Relaxed structures from a DFT study of one Hf atom on free-standing monolayer h-BN with a four-atom hole (one B and its three neighbours)

They can include metastable forms and reference structures, such as a clean host or a free molecule. Learned potentials proposed many of the starting structures, and made any amorphous part.

A slab (B35HfN33, net moment 2 μB), relaxed in r2SCAN+rVV10:
69
Lattice="14.9964 0 0 -7.4982 12.9873 0 0 0 14" pbc="T T F"
Hf 14.994 -0.001 0.001
N 2.252 1.301 0.002
N 12.743 1.301 0.001
N 4.921 1.423 0.002
N 7.497 1.443 0.002
N 10.073 1.423 0.002
B 3.611 2.085 0.002
B 11.383 2.085 0.001
B -1 2.165 0.001
B 0.997 2.164 0.003
B 6.212 2.15 0.002
B 8.783 2.15 0.001
N -1.21 3.601 0
N 1.207 3.601 0.002
N 3.693 3.551 0.002
N 6.232 3.599 0.002
N 8.762 3.599 0.001
N 11.301 3.551 0.001
B -2.468 4.306 0
B 2.466 4.306 0.002
B 4.968 4.305 0.002
B 7.497 4.329 0.001
B 10.027 4.305 0.001
B -0.001 4.365 0.001
N -2.497 5.761 0
N -0.001 5.793 0.001
N 2.494 5.761 0.002
N 4.997 5.772 0.002
N 7.497 5.79 0.001
N 9.997 5.772 0.001
B -3.748 6.495 0
B -1.254 6.497 0
B 1.251 6.497 0.002
B 3.746 6.495 0.002
B 6.253 6.532 0.002
B 8.741 6.532 0.001
N -3.758 7.945 0
N -1.252 7.936 0.001
N 1.249 7.936 0.002
N 3.756 7.945 0.002
N 6.268 8.012 0.002
N 8.725 8.012 0.001
B -5.004 8.698 0.001
B -2.499 8.654 0.001
B -0.001 8.658 0.001
B 2.496 8.654 0.002
B 5.001 8.698 0.002
B 7.497 8.817 0.002
N -4.985 10.14 0.001
N -2.482 10.09 0.001
N -0.001 10.102 0.001
N 2.48 10.09 0.002
N 4.982 10.14 0.003
N 7.497 10.386 0.002
B -3.719 10.805 0.001
B -1.246 10.823 0.001
B 1.244 10.823 0.002
B 3.717 10.805 0.002
B -6.124 11.04 0.001
B 6.121 11.042 0.002
N -3.776 12.233 0.002
N 3.774 12.233 0.002
N -1.263 12.268 0.002
N 1.26 12.268 0.002
B -5.126 12.769 0.003
B 5.124 12.768 0.002
B -2.537 12.97 0.002
B -0.001 12.985 0.002
B 2.535 12.97 0.002
